Relaxed surfaces of Nb6LiMgScO11 (P21/m)

Miller indices refer to the conventional cell with roughly a = 10.5 Å, b = 6.1 Å, c = 7.6 Å, beta = 90.0°. A slab's termination, or an adsorbate's site, needn't be the most stable one. Unless it was free, the lattice is the bulk crystal's, which may come from another functional.

A (001) slab (4 Li, 4 Mg, 24 Nb, 44 O and 4 Sc atoms), relaxed in r2SCAN:
80
Lattice="6.0531 0 0 0 10.4739 0 0 0 30.073" pbc="T T F"
Sc 4.54 7.931 7.619
Mg 4.54 4.345 8.48
Li 1.513 9.624 8.528
O 4.54 6.264 8.655
O 3.148 8.667 8.718
O 5.931 8.667 8.718
O 1.513 0.898 8.94
O 0.068 3.457 8.869
O 2.958 3.457 8.869
O 4.54 0.847 9.071
O 1.513 6.143 9.073
Nb 0.128 1.795 10.036
Nb 2.898 1.795 10.036
Nb 1.513 4.217 10.044
Nb 3.103 7.046 10.141
Nb 5.976 7.046 10.141
Nb 4.54 9.528 10.152
O 3.047 5.256 11.238
O 6.033 5.256 11.238
O 1.513 7.854 11.243
O 4.54 2.64 11.259
O 3.033 10.449 11.264
O 6.046 10.449 11.264
Nb 1.513 1 12.382
Nb 0.104 3.411 12.361
Nb 2.923 3.411 12.361
Nb 4.54 6.219 12.382
Nb 3.133 8.681 12.404
Nb 5.946 8.681 12.404
O 1.513 9.588 13.513
O 4.54 4.37 13.596
O 0.121 1.821 13.677
O 2.906 1.821 13.677
O 1.513 4.262 13.705
O 3.124 7.024 13.722
O 5.956 7.024 13.722
O 4.54 9.438 13.705
Li 4.54 0.85 14.509
Mg 1.513 6.114 14.494
Sc 1.513 2.57 15.003
Sc 4.54 7.883 15.07
Mg 4.54 4.339 15.579
Li 1.513 9.603 15.564
O 1.513 1.015 16.368
O 0.097 3.429 16.351
O 2.929 3.429 16.351
O 4.54 6.191 16.368
O 3.147 8.632 16.396
O 5.932 8.632 16.396
O 1.513 6.083 16.477
O 4.54 0.865 16.56
Nb 0.107 1.771 17.67
Nb 2.92 1.771 17.67
Nb 1.513 4.234 17.691
Nb 3.131 7.042 17.712
Nb 5.949 7.042 17.712
Nb 4.54 9.453 17.691
O 0.007 0.004 18.809
O 3.02 0.004 18.809
O 4.54 2.598 18.83
O 0.02 5.197 18.835
O 3.006 5.197 18.835
O 1.513 7.813 18.814
Nb 1.513 0.925 19.921
Nb 0.077 3.407 19.932
Nb 2.95 3.407 19.932
Nb 4.54 6.236 20.029
Nb 3.155 8.658 20.038
Nb 5.925 8.658 20.038
O 4.54 4.31 21
O 1.513 9.606 21.002
O 4.54 9.554 21.133
O 3.095 6.995 21.204
O 5.985 6.995 21.204
O 0.122 1.786 21.355
O 2.905 1.786 21.355
O 1.513 4.189 21.418
Li 4.54 0.829 21.545
Mg 1.513 6.108 21.593
Sc 1.513 2.522 22.454

A (001) slab (4 Li, 4 Mg, 24 Nb, 44 O and 4 Sc atoms), relaxed in r2SCAN with the first 34 atoms held:
80
Lattice="6.0531 0 0 0 10.4739 0 0 0 29.5642" pbc="T T F"
Nb 1.513 0.987 12.395
Nb 0.104 3.416 12.392
Nb 2.923 3.416 12.392
Nb 4.54 6.22 12.372
Nb 3.132 8.669 12.374
Nb 5.948 8.669 12.374
O 1.513 9.581 13.501
O 4.54 4.366 13.616
O 0.124 1.818 13.7
O 2.903 1.818 13.7
O 1.513 4.254 13.724
O 3.126 7.024 13.704
O 5.953 7.024 13.704
O 4.54 9.442 13.679
Li 4.54 0.839 14.527
Mg 1.513 6.123 14.48
Sc 1.513 2.551 15.037
Sc 4.54 7.901 15.039
Mg 4.54 4.33 15.597
Li 1.513 9.614 15.55
O 1.513 1.011 16.398
O 0.1 3.429 16.373
O 2.927 3.429 16.373
O 4.54 6.199 16.353
O 3.15 8.635 16.377
O 5.929 8.635 16.377
O 1.513 6.087 16.461
O 4.54 0.871 16.576
Nb 0.105 1.784 17.703
Nb 2.921 1.784 17.703
Nb 1.513 4.233 17.705
Nb 3.13 7.036 17.685
Nb 5.949 7.036 17.685
Nb 4.54 9.466 17.682
Sc 1.513 2.67 7.593
Sc 4.54 7.776 7.62
Mg 4.54 4.34 7.972
Li 1.513 9.605 8.618
O 1.513 1.037 8.661
O 0.088 3.449 8.698
O 2.938 3.449 8.698
O 4.54 6.16 8.712
O 3.14 8.635 8.662
O 5.94 8.635 8.662
O 4.54 0.878 9.08
O 1.513 6.092 9.09
Nb 0.097 1.795 10.125
Nb 2.93 1.795 10.125
Nb 1.513 4.258 10.149
Nb 3.118 7.027 10.128
Nb 5.962 7.027 10.128
Nb 4.54 9.473 10.1
O 4.54 2.623 11.24
O 1.513 7.847 11.225
O 0.012 10.458 11.206
O 3.014 10.458 11.206
O 0.003 5.231 11.256
O 3.023 5.231 11.256
O 4.54 2.588 18.801
O 3.028 5.221 18.78
O 6.051 5.221 18.78
O 1.513 7.835 18.779
O 0.022 10.451 18.801
O 3.005 10.451 18.801
Nb 0.079 3.424 19.999
Nb 2.948 3.424 19.999
Nb 4.54 6.261 19.978
Nb 3.162 8.649 20.019
Nb 5.918 8.649 20.019
Nb 1.513 0.834 20.169
O 4.54 4.339 20.93
O 0.085 1.753 21.096
O 2.942 1.753 21.096
O 1.513 9.558 21.067
O 4.54 9.564 21.1
O 1.513 4.234 21.172
O 3.078 6.989 21.163
O 6.001 6.989 21.163
Li 4.54 0.866 21.615
Mg 1.513 6.071 21.625

A (100) slab (2 Li, 2 Mg, 12 Nb, 22 O and 2 Sc atoms), relaxed in r2SCAN:
40
Lattice="6.0531 0 0 0 7.5875 0 0 0 25.3739" pbc="T T F"
O 3.2 0.014 7.523
O 4.579 2.472 8.544
Nb 4.418 6.442 8.463
O 1.481 2.298 8.554
Li 1.469 4.179 8.599
Nb 3.141 1.158 9.128
O 5.935 5.13 9.241
O 3.108 5.148 9.268
Nb 6.016 1.258 9.359
Sc 4.521 3.811 10.04
O 1.519 0.015 10.096
Nb 5.952 6.457 10.833
O 3.135 2.507 10.923
Nb 3.134 6.475 10.868
O 5.926 2.484 10.975
Nb 4.497 1.13 11.715
O 4.55 5.141 11.711
Mg 1.538 3.252 11.825
O 1.519 5.245 11.794
O 3 0.012 12.685
O 6.027 7.585 12.689
Mg 4.565 4.345 13.549
O 4.545 2.353 13.579
O 1.524 2.456 13.663
Nb 1.471 6.467 13.659
O 2.899 5.113 14.399
Nb 0.108 1.123 14.506
Nb 2.926 1.14 14.541
O 0.109 5.09 14.451
Sc 1.494 3.786 15.334
O 4.546 7.582 15.278
Nb 2.99 6.34 16.015
O 0.082 2.449 16.106
O 2.909 2.468 16.132
Nb 0.114 6.44 16.246
Li 4.495 3.418 16.775
O 1.553 5.125 16.83
O 4.507 5.299 16.82
Nb 1.391 1.155 16.911
O 0.173 7.584 17.851

A (11-1) slab (6 Li, 6 Mg, 36 Nb, 66 O and 6 Sc atoms), relaxed in r2SCAN with the first 40 atoms held:
120
Lattice="9.7061 0 0 -3.7673 11.4956 0 0 0 26.9741" pbc="T T F"
O 6.752 3.823 11.761
O 0.316 4.895 11.841
O 4.958 9.581 11.835
Nb 3.225 0.964 11.943
Nb 5.886 1.826 11.906
O 4.044 2.925 11.921
Nb 2.202 4.024 11.935
Nb 4.863 4.887 11.898
Nb 1.327 6.693 11.941
Nb 3.984 7.572 11.891
O 2.16 8.673 11.921
O -1.586 10.621 11.869
Nb 2.994 10.653 11.9
O 7.772 0.956 12
O 5.906 6.725 11.973
O -0.638 7.766 12.006
Nb 0.336 9.774 11.95
O 1.336 2.028 12.08
Li -1.352 4.318 12.94
Mg -3.199 10.121 12.947
Nb 5.003 0.066 13.908
Nb 3.106 5.794 13.904
O 6.039 1.851 13.98
O 5.003 4.971 13.96
O 4.143 7.636 13.986
O 3.155 10.685 14.007
O 3.104 1.008 14.09
Sc 7.951 1.078 14.052
O 2.156 3.9 14.076
Sc 6.068 6.723 14.1
O 1.209 6.793 14.063
O -2.61 8.611 14.146
O 0.273 9.648 14.076
O 0.169 0.165 14.166
Nb 1.207 2.007 14.249
O -0.691 2.83 14.192
O -1.726 5.95 14.173
Nb -0.69 7.735 14.244
Li 5.665 3.482 15.213
Mg 3.745 9.176 15.205
O 4.815 3.167 6.771
O 5.868 6.888 7.225
O 7.906 0.975 7.261
O -0.327 4.847 7.461
O 2.325 8.695 7.504
O 0.723 1.986 7.564
Nb 6.099 2.065 7.641
Nb 5.257 4.84 7.613
Nb 6.571 8.869 7.614
Nb 3.455 10.462 7.639
Nb 8.6 3.006 7.672
O -1.216 7.775 7.686
O -2.068 10.644 7.669
O 5.463 0.123 7.829
O 3.425 5.826 7.783
Nb 7.735 5.842 7.785
Nb 4.023 7.799 7.815
Nb 0.021 0.148 7.863
Mg 0.573 8.202 8.469
Li 2.21 2.356 8.724
Nb 6.868 3.867 9.592
Nb 5.021 9.644 9.641
O 5.894 1.968 9.74
O -0.91 3.034 9.678
Sc 0.159 4.817 9.746
O 4.956 4.838 9.728
O -2.789 8.753 9.683
Sc -1.673 10.576 9.724
O 2.038 3.993 9.846
O -1.784 5.734 9.779
O 1.179 6.673 9.795
O 4.041 7.709 9.811
O 0.209 9.705 9.823
O 3.117 10.57 9.763
O -3.619 11.463 9.813
Nb 5.018 0.055 9.928
O 3.095 0.882 9.861
Nb 3.093 5.764 9.933
Mg -2.193 7.286 10.927
Li -0.275 1.582 10.996
O 2.939 5.762 16.105
O 4.905 0.014 16.18
Nb 2.968 1.148 16.221
O 8.062 1.068 16.171
Nb -0.513 2.879 16.25
Nb 2.105 3.759 16.234
Nb -1.552 6.023 16.235
O 6.206 6.827 16.169
Nb 1.075 6.855 16.231
Nb -2.4 8.607 16.249
Nb 0.224 9.471 16.221
Nb 0.334 0.288 16.262
O 0.278 4.876 16.335
O 5.297 9.693 16.344
O 4.064 2.948 16.39
O 7.192 3.976 16.373
O 2.241 8.676 16.351
O -1.591 10.636 16.412
Mg 6.476 0.586 17.314
Li 4.632 6.231 17.36
Nb 1.144 2.025 18.221
Nb 7.124 3.946 18.241
Nb -0.718 7.69 18.215
Sc 2.276 8.735 18.343
Nb 5.21 9.686 18.267
O 3.064 1.122 18.421
O 6.166 2.221 18.415
Sc 4.211 2.992 18.355
O -0.715 3.081 18.406
O 2.227 3.78 18.391
O -1.575 5.744 18.387
O 1.199 6.917 18.407
O -2.515 8.916 18.431
O 0.29 9.561 18.445
O 3.447 10.532 18.364
Li 0.626 4.993 18.502
Mg -1.392 10.701 18.487
O -3.367 11.466 18.46
O 5.394 4.67 18.591
O 4.275 8.105 18.621

A (201) slab (6 Li, 6 Mg, 36 Nb, 66 O and 6 Sc atoms), relaxed in r2SCAN:
120
Lattice="6.0531 0 0 0 18.4306 0 0 0 28.0327" pbc="T T F"
O 1.513 11.763 6.752
O 4.54 14.1 7.027
O 1.513 16.757 7.438
Nb 0.078 12.758 7.558
Nb 2.949 12.758 7.558
O 4.54 16.831 7.63
O 4.54 11.476 7.712
Nb 0.061 15.425 7.679
Nb 2.966 15.425 7.679
Mg 4.54 18.185 8.958
Li 1.513 9.954 9.114
Nb 1.513 14.016 9.542
O 0.054 12.401 9.602
O 2.973 12.401 9.602
O 0.137 0.362 9.726
O 2.89 0.362 9.726
O 3.223 6.203 9.711
O 5.857 6.203 9.711
O 3.155 9.349 9.726
O 5.925 9.349 9.726
O 0.105 15.624 9.664
O 2.921 15.624 9.664
Sc 1.513 17.192 9.727
O 3.073 3.387 9.835
O 6.006 3.387 9.835
Sc 4.54 7.794 9.78
Nb 4.54 10.928 9.843
Nb 1.513 1.996 9.932
Nb 4.54 4.749 9.983
Mg 1.513 6.409 10.777
Li 4.54 15.654 10.958
O 1.513 13.79 11.694
O 1.513 17.344 11.728
O 4.54 7.95 11.793
O 1.513 10.943 11.783
Nb 3.144 12.352 11.766
Nb 5.936 12.352 11.766
O 4.54 13.904 11.823
Nb 0.122 0.474 11.9
Nb 2.905 0.474 11.9
O 4.54 1.872 11.914
O 4.54 4.811 11.894
Nb 3.141 9.581 11.865
Nb 5.939 9.581 11.865
O 4.54 17.483 11.917
Nb 0.126 3.218 11.979
Nb 2.9 3.218 11.979
O 1.513 4.817 12.034
O 1.513 8.035 11.962
Li 1.513 15.563 12.773
Mg 4.54 6.459 13.082
Nb 4.54 10.99 13.795
Nb 1.513 1.806 13.912
O 3.123 12.556 13.865
O 5.956 12.556 13.865
Sc 4.54 14.137 13.86
O 0 0.299 14.016
O 3.027 0.299 14.016
O 0.119 3.356 14.048
O 2.908 3.356 14.048
O 0 9.514 14.016
O 3.027 9.514 14.016
O 3.145 15.673 13.985
O 5.934 15.673 13.985
Nb 4.54 17.222 14.121
Sc 1.513 4.891 14.173
O 0.097 6.472 14.168
O 2.93 6.472 14.168
Nb 1.513 8.039 14.238
Mg 1.513 12.57 14.951
Li 4.54 3.465 15.26
O 4.54 14.211 15.999
Nb 3.148 0.124 16.132
Nb 5.931 0.124 16.132
O 1.513 1.546 16.115
O 4.54 10.994 16.071
O 1.513 14.218 16.138
Nb 3.153 15.811 16.054
Nb 5.927 15.811 16.054
O 1.513 17.157 16.118
O 1.513 5.125 16.21
O 4.54 8.085 16.25
Nb 0.114 9.447 16.168
Nb 2.913 9.447 16.168
O 1.513 11.078 16.24
O 4.54 1.684 16.305
O 4.54 5.239 16.339
Nb 0.117 6.677 16.267
Nb 2.91 6.677 16.267
Li 1.513 3.375 17.074
Mg 4.54 12.62 17.256
Nb 1.513 14.279 18.05
Nb 4.54 17.032 18.1
Nb 1.513 8.101 18.19
O 0.047 15.642 18.197
O 2.98 15.642 18.197
O 3.163 0.236 18.306
O 5.916 0.236 18.306
Sc 4.54 1.837 18.306
O 0.128 9.68 18.307
O 2.898 9.68 18.307
Sc 1.513 11.235 18.253
O 0.196 12.826 18.322
O 2.83 12.826 18.322
O 3.132 3.404 18.369
O 5.948 3.404 18.369
O 3.08 6.628 18.431
O 5.999 6.628 18.431
Nb 4.54 5.013 18.49
Li 4.54 9.075 18.919
Mg 1.513 0.843 19.074
O 1.513 7.552 20.32
O 1.513 2.198 20.403
Nb 3.087 3.604 20.354
Nb 5.992 3.604 20.354
Nb 3.105 6.271 20.475
Nb 5.975 6.271 20.475
O 4.54 2.272 20.595
O 1.513 4.929 21.006
O 4.54 7.266 21.281

A (201) slab (6 Li, 6 Mg, 36 Nb, 66 O and 6 Sc atoms), relaxed in r2SCAN:
120
Lattice="6.0531 0 0 0 18.4306 0 0 0 28.0327" pbc="T T F"
O 1.513 11.8 6.714
O 4.54 14.108 7.021
Nb 0.079 12.768 7.549
Nb 2.947 12.768 7.549
O 1.513 16.774 7.466
O 4.54 16.842 7.615
O 4.54 11.491 7.714
Nb 0.059 15.431 7.684
Nb 2.968 15.431 7.684
Mg 4.54 18.196 8.944
Li 1.513 10.023 9.185
Nb 1.513 14.014 9.541
O 0.062 12.389 9.6
O 2.965 12.389 9.6
O 0.135 0.364 9.731
O 2.891 0.364 9.731
O 3.223 6.205 9.713
O 5.857 6.205 9.713
O 3.157 9.352 9.732
O 5.923 9.352 9.732
O 0.105 15.625 9.672
O 2.921 15.625 9.672
Sc 1.513 17.188 9.718
O 3.069 3.385 9.835
O 6.01 3.385 9.835
Sc 4.54 7.793 9.778
Nb 4.54 10.932 9.838
Nb 1.513 1.997 9.932
Nb 4.54 4.749 9.982
Mg 1.513 6.411 10.775
Li 4.54 15.653 10.953
O 1.513 13.787 11.697
O 1.513 17.354 11.73
O 4.54 7.954 11.794
O 1.513 10.938 11.777
Nb 3.143 12.351 11.763
Nb 5.936 12.351 11.763
O 4.54 13.903 11.823
Nb 0.12 0.472 11.9
Nb 2.906 0.472 11.9
O 4.54 1.869 11.913
O 4.54 4.812 11.899
Nb 3.141 9.58 11.866
Nb 5.939 9.58 11.866
O 4.54 17.48 11.922
Nb 0.123 3.22 11.976
Nb 2.903 3.22 11.976
O 1.513 4.816 12.032
O 1.513 8.034 11.963
Li 1.513 15.561 12.768
Mg 4.54 6.458 13.081
Nb 4.54 10.991 13.795
Nb 1.513 1.807 13.911
O 3.124 12.555 13.865
O 5.955 12.555 13.865
Sc 4.54 14.137 13.86
O 0 0.299 14.016
O 3.027 0.299 14.016
O 0.12 3.355 14.045
O 2.906 3.355 14.045
O 0 9.514 14.016
O 3.027 9.514 14.016
O 3.147 15.674 13.987
O 5.933 15.674 13.987
Nb 4.54 17.221 14.122
Sc 1.513 4.892 14.173
O 0.098 6.474 14.168
O 2.929 6.474 14.168
Nb 1.513 8.037 14.237
Mg 1.513 12.57 14.952
Li 4.54 3.468 15.264
O 4.54 14.212 16
Nb 3.147 0.126 16.133
Nb 5.933 0.126 16.133
O 1.513 1.548 16.11
O 4.54 10.995 16.07
O 1.513 14.217 16.134
Nb 3.15 15.808 16.057
Nb 5.93 15.808 16.057
O 1.513 17.16 16.12
O 1.513 5.126 16.21
Nb 0.115 9.448 16.167
Nb 2.912 9.448 16.167
O 1.513 11.075 16.239
O 4.54 1.675 16.303
O 4.54 5.242 16.336
Nb 0.117 6.677 16.269
Nb 2.91 6.677 16.269
O 4.54 8.091 16.255
Li 1.513 3.375 17.08
Mg 4.54 12.618 17.257
Nb 1.513 14.28 18.051
Nb 4.54 17.032 18.101
Nb 1.513 8.097 18.195
O 0.043 15.643 18.198
O 2.984 15.643 18.198
O 3.162 0.234 18.302
O 5.918 0.234 18.302
Sc 4.54 1.841 18.314
O 0.13 9.676 18.301
O 2.896 9.676 18.301
Sc 1.513 11.236 18.255
O 0.196 12.823 18.32
O 2.83 12.823 18.32
O 3.132 3.404 18.361
O 5.948 3.404 18.361
O 3.089 6.64 18.433
O 5.991 6.64 18.433
Nb 4.54 5.014 18.492
Li 4.54 9.005 18.848
Mg 1.513 0.833 19.089
Nb 3.085 3.598 20.349
Nb 5.994 3.598 20.349
O 1.513 7.537 20.319
O 1.513 2.186 20.418
Nb 3.106 6.26 20.484
Nb 5.974 6.26 20.484
O 4.54 2.255 20.566
O 1.513 4.921 21.012
O 4.54 7.228 21.319
